Relaxed surfaces of Tl2Co5O10 (P-1)

Miller indices refer to the conventional cell with roughly a = 4.8 Å, b = 7.4 Å, c = 6.7 Å, alpha = 85.5°, beta = 104.0°, gamma = 109.1°. A slab's termination, or an adsorbate's site, needn't be the most stable one. Unless it was free, the lattice is the bulk crystal's, which may come from another functional.

A (001) slab with O added as an adsorbate (20 Co, 41 O and 8 Tl atoms, net moment 0.7 μB), relaxed in RPBE with the first 46 atoms held:
69
Lattice="4.9346 0 0 0.0185 14.3825 0 0 0 27.9123" pbc="T T F"
Tl 4.254 1.636 6.342
Tl 1.796 8.828 6.342
O 3.414 0.216 8.364
O 0.917 1.642 8.375
O 3.419 3.058 8.36
O 0.924 4.506 8.394
O 3.399 5.967 8.39
O 0.956 7.407 8.364
O 3.393 8.833 8.375
O 0.961 10.249 8.36
O 3.401 11.698 8.394
O 0.941 13.159 8.39
Co 2.588 1.641 9.334
Co 2.579 4.523 9.302
Co 0.112 5.948 9.314
Co 0.13 8.832 9.334
Co 0.121 11.714 9.302
Co 2.588 13.139 9.314
Co 0.116 0.196 9.353
Co 0.12 3.085 9.36
Co 2.592 7.387 9.353
Co 2.596 10.277 9.36
O 1.765 0.202 10.298
O 4.22 1.64 10.305
O 1.776 3.079 10.29
O 4.228 4.528 10.277
O 1.77 5.945 10.277
O 4.242 7.393 10.298
O 1.762 8.831 10.305
O 4.253 10.27 10.29
O 1.77 11.719 10.277
O 4.247 13.136 10.277
Tl 2.573 1.65 12.659
Tl 0.115 8.841 12.659
Tl 3.077 5.433 12.754
Tl 0.618 12.624 12.754
O 3.879 1.137 15.135
O 1.422 2.554 15.136
O 3.874 4.003 15.122
O 1.43 5.442 15.107
O 3.885 6.881 15.114
O 1.421 8.328 15.135
O 3.898 9.746 15.136
O 1.416 11.195 15.122
O 3.907 12.634 15.107
O 1.427 14.072 15.114
Co 3.075 11.19 16.05
Co 0.601 1.113 16.091
Co 3.057 2.543 16.106
Co 0.561 3.935 16.067
Co 3.023 5.403 16.072
Co 0.654 6.969 16.127
Co 3.11 8.34 16.088
Co 0.621 9.782 16.094
Co 0.604 12.635 16.076
Co 3.077 14.073 16.058
O 2.247 1.103 17.017
O 4.719 2.508 17.012
O 2.166 3.986 17.049
O 2.326 6.917 17.04
O 4.75 8.404 17.018
O 2.279 9.777 17.014
O 4.712 11.225 17.049
O 2.276 12.632 17.037
O 4.713 14.05 17.049
O 4.442 4.973 17.302
O 0.156 6.115 17.78
Tl 3.86 12.627 19.074
Tl 2.273 5.476 19.24

A (001) slab with O added as an adsorbate (20 Co, 41 O and 8 Tl atoms, net moment 0.1 μB), relaxed in RPBE with the first 46 atoms held:
69
Lattice="4.9346 0 0 0.0185 14.3825 0 0 0 27.9123" pbc="T T F"
Tl 4.254 1.636 6.342
Tl 1.796 8.828 6.342
O 3.414 0.216 8.364
O 0.917 1.642 8.375
O 3.419 3.058 8.36
O 0.924 4.506 8.394
O 3.399 5.967 8.39
O 0.956 7.407 8.364
O 3.393 8.833 8.375
O 0.961 10.249 8.36
O 3.401 11.698 8.394
O 0.941 13.159 8.39
Co 2.588 1.641 9.334
Co 2.579 4.523 9.302
Co 0.112 5.948 9.314
Co 0.13 8.832 9.334
Co 0.121 11.714 9.302
Co 2.588 13.139 9.314
Co 0.116 0.196 9.353
Co 0.12 3.085 9.36
Co 2.592 7.387 9.353
Co 2.596 10.277 9.36
O 1.765 0.202 10.298
O 4.22 1.64 10.305
O 1.776 3.079 10.29
O 4.228 4.528 10.277
O 1.77 5.945 10.277
O 4.242 7.393 10.298
O 1.762 8.831 10.305
O 4.253 10.27 10.29
O 1.77 11.719 10.277
O 4.247 13.136 10.277
Tl 2.573 1.65 12.659
Tl 0.115 8.841 12.659
Tl 3.077 5.433 12.754
Tl 0.618 12.624 12.754
O 3.879 1.137 15.135
O 1.422 2.554 15.136
O 3.874 4.003 15.122
O 1.43 5.442 15.107
O 3.885 6.881 15.114
O 1.421 8.328 15.135
O 3.898 9.746 15.136
O 1.416 11.195 15.122
O 3.907 12.634 15.107
O 1.427 14.072 15.114
Co 3.081 11.169 16.044
Co 0.603 1.132 16.102
Co 3.07 2.564 16.113
Co 0.598 3.999 16.057
Co 3.062 5.441 16.081
Co 0.601 6.885 16.063
Co 3.079 8.321 16.1
Co 0.612 9.753 16.114
Co 0.574 12.633 16.093
Co 3.085 14.099 16.05
O 2.255 1.116 17.022
O 4.726 2.577 17.013
O 2.233 4.024 17.048
O 4.732 5.44 17.035
O 2.239 6.867 17.045
O 4.727 8.305 17.016
O 2.271 9.766 17.017
O 4.696 11.21 17.038
O 4.701 14.063 17.034
O 2.294 12.634 17.077
Tl 3.181 12.632 19.031
Tl 1.381 5.465 19.143
O 4.135 12.635 20.691

A (001) slab with O added as an adsorbate (20 Co, 41 O and 8 Tl atoms), relaxed in RPBE with the first 46 atoms held:
69
Lattice="4.9346 0 0 0.0185 14.3825 0 0 0 27.9123" pbc="T T F"
Tl 4.254 1.636 6.342
Tl 1.796 8.828 6.342
O 3.414 0.216 8.364
O 0.917 1.642 8.375
O 3.419 3.058 8.36
O 0.924 4.506 8.394
O 3.399 5.967 8.39
O 0.956 7.407 8.364
O 3.393 8.833 8.375
O 0.961 10.249 8.36
O 3.401 11.698 8.394
O 0.941 13.159 8.39
Co 2.588 1.641 9.334
Co 2.579 4.523 9.302
Co 0.112 5.948 9.314
Co 0.13 8.832 9.334
Co 0.121 11.714 9.302
Co 2.588 13.139 9.314
Co 0.116 0.196 9.353
Co 0.12 3.085 9.36
Co 2.592 7.387 9.353
Co 2.596 10.277 9.36
O 1.765 0.202 10.298
O 4.22 1.64 10.305
O 1.776 3.079 10.29
O 4.228 4.528 10.277
O 1.77 5.945 10.277
O 4.242 7.393 10.298
O 1.762 8.831 10.305
O 4.253 10.27 10.29
O 1.77 11.719 10.277
O 4.247 13.136 10.277
Tl 2.573 1.65 12.659
Tl 0.115 8.841 12.659
Tl 3.077 5.433 12.754
Tl 0.618 12.624 12.754
O 3.879 1.137 15.135
O 1.422 2.554 15.136
O 3.874 4.003 15.122
O 1.43 5.442 15.107
O 3.885 6.881 15.114
O 1.421 8.328 15.135
O 3.898 9.746 15.136
O 1.416 11.195 15.122
O 3.907 12.634 15.107
O 1.427 14.072 15.114
Co 0.605 1.129 16.1
Co 3.071 2.56 16.113
Co 0.606 3.975 16.061
Co 3.032 5.442 16.076
Co 0.61 6.909 16.068
Co 3.081 8.325 16.1
Co 0.614 9.756 16.112
Co 3.073 11.189 16.053
Co 0.604 12.633 16.078
Co 3.077 14.078 16.059
O 2.252 1.114 17.022
O 4.731 2.567 17.011
O 2.229 4.016 17.043
O 2.235 6.875 17.04
O 4.733 8.316 17.015
O 2.269 9.768 17.018
O 2.275 12.632 17.037
O 4.713 14.057 17.048
O 4.709 5.442 17.071
O 4.707 11.217 17.051
O 4.708 5.438 18.475
Tl 3.866 12.638 19.082
Tl 2.216 5.44 19.457

A (001) slab with Cl added as an adsorbate (1 Cl, 20 Co, 40 O and 8 Tl atoms, net moment 0.3 μB), relaxed in RPBE with the first 46 atoms held:
69
Lattice="4.9346 0 0 0.0185 14.3825 0 0 0 27.9123" pbc="T T F"
Tl 4.254 1.636 6.342
Tl 1.796 8.828 6.342
O 3.414 0.216 8.364
O 0.917 1.642 8.375
O 3.419 3.058 8.36
O 0.924 4.506 8.394
O 3.399 5.967 8.39
O 0.956 7.407 8.364
O 3.393 8.833 8.375
O 0.961 10.249 8.36
O 3.401 11.698 8.394
O 0.941 13.159 8.39
Co 2.588 1.641 9.334
Co 2.579 4.523 9.302
Co 0.112 5.948 9.314
Co 0.13 8.832 9.334
Co 0.121 11.714 9.302
Co 2.588 13.139 9.314
Co 0.116 0.196 9.353
Co 0.12 3.085 9.36
Co 2.592 7.387 9.353
Co 2.596 10.277 9.36
O 1.765 0.202 10.298
O 4.22 1.64 10.305
O 1.776 3.079 10.29
O 4.228 4.528 10.277
O 1.77 5.945 10.277
O 4.242 7.393 10.298
O 1.762 8.831 10.305
O 4.253 10.27 10.29
O 1.77 11.719 10.277
O 4.247 13.136 10.277
Tl 2.573 1.65 12.659
Tl 0.115 8.841 12.659
Tl 3.077 5.433 12.754
Tl 0.618 12.624 12.754
O 3.879 1.137 15.135
O 1.422 2.554 15.136
O 3.874 4.003 15.122
O 1.43 5.442 15.107
O 3.885 6.881 15.114
O 1.421 8.328 15.135
O 3.898 9.746 15.136
O 1.416 11.195 15.122
O 3.907 12.634 15.107
O 1.427 14.072 15.114
Co 0.6 1.136 16.098
Co 3.069 2.566 16.115
Co 0.601 4.007 16.072
Co 3.061 5.442 16.106
Co 0.606 6.876 16.078
Co 3.079 8.319 16.102
Co 0.61 9.748 16.11
Co 3.072 11.188 16.055
Co 0.603 12.634 16.082
Co 3.077 14.079 16.063
O 2.248 1.116 17.018
O 4.726 2.577 17.012
O 2.235 4.019 17.031
O 4.735 5.44 17.009
O 2.241 6.873 17.026
O 4.727 8.304 17.015
O 2.265 9.766 17.015
O 4.707 11.214 17.048
O 2.274 12.632 17.033
O 4.713 14.06 17.043
Tl 3.868 12.63 19.143
Tl 1.33 5.42 19.624
Cl 3.791 5.393 21.163

A (001) slab (20 Co, 40 O and 8 Tl atoms), relaxed in RPBE with the first 46 atoms held:
68
Lattice="4.9346 0 0 0.0185 14.3825 0 0 0 27.9123" pbc="T T F"
Tl 4.254 1.636 6.342
Tl 1.796 8.828 6.342
O 3.414 0.216 8.364
O 0.917 1.642 8.375
O 3.419 3.058 8.36
O 0.924 4.506 8.394
O 3.399 5.967 8.39
O 0.956 7.407 8.364
O 3.393 8.833 8.375
O 0.961 10.249 8.36
O 3.401 11.698 8.394
O 0.941 13.159 8.39
Co 2.588 1.641 9.334
Co 2.579 4.523 9.302
Co 0.112 5.948 9.314
Co 0.13 8.832 9.334
Co 0.121 11.714 9.302
Co 2.588 13.139 9.314
Co 0.116 0.196 9.353
Co 0.12 3.085 9.36
Co 2.592 7.387 9.353
Co 2.596 10.277 9.36
O 1.765 0.202 10.298
O 4.22 1.64 10.305
O 1.776 3.079 10.29
O 4.228 4.528 10.277
O 1.77 5.945 10.277
O 4.242 7.393 10.298
O 1.762 8.831 10.305
O 4.253 10.27 10.29
O 1.77 11.719 10.277
O 4.247 13.136 10.277
Tl 2.573 1.65 12.659
Tl 0.115 8.841 12.659
Tl 3.077 5.433 12.754
Tl 0.618 12.624 12.754
O 3.879 1.137 15.135
O 1.422 2.554 15.136
O 3.874 4.003 15.122
O 1.43 5.442 15.107
O 3.885 6.881 15.114
O 1.421 8.328 15.135
O 3.898 9.746 15.136
O 1.416 11.195 15.122
O 3.907 12.634 15.107
O 1.427 14.072 15.114
Co 0.604 1.135 16.098
Co 3.071 2.559 16.111
Co 0.596 3.997 16.054
Co 3.063 5.442 16.078
Co 0.599 6.887 16.059
Co 3.08 8.326 16.098
Co 0.613 9.751 16.111
Co 3.072 11.189 16.053
Co 0.604 12.633 16.078
Co 3.076 14.078 16.059
O 2.251 1.115 17.023
O 4.726 2.576 17.019
O 4.734 5.441 17.038
O 2.236 6.867 17.048
O 4.727 8.307 17.022
O 2.268 9.767 17.019
O 2.276 12.632 17.038
O 4.713 14.058 17.049
O 2.231 4.025 17.052
O 4.707 11.216 17.052
Tl 1.414 5.455 19.071
Tl 3.87 12.635 19.071
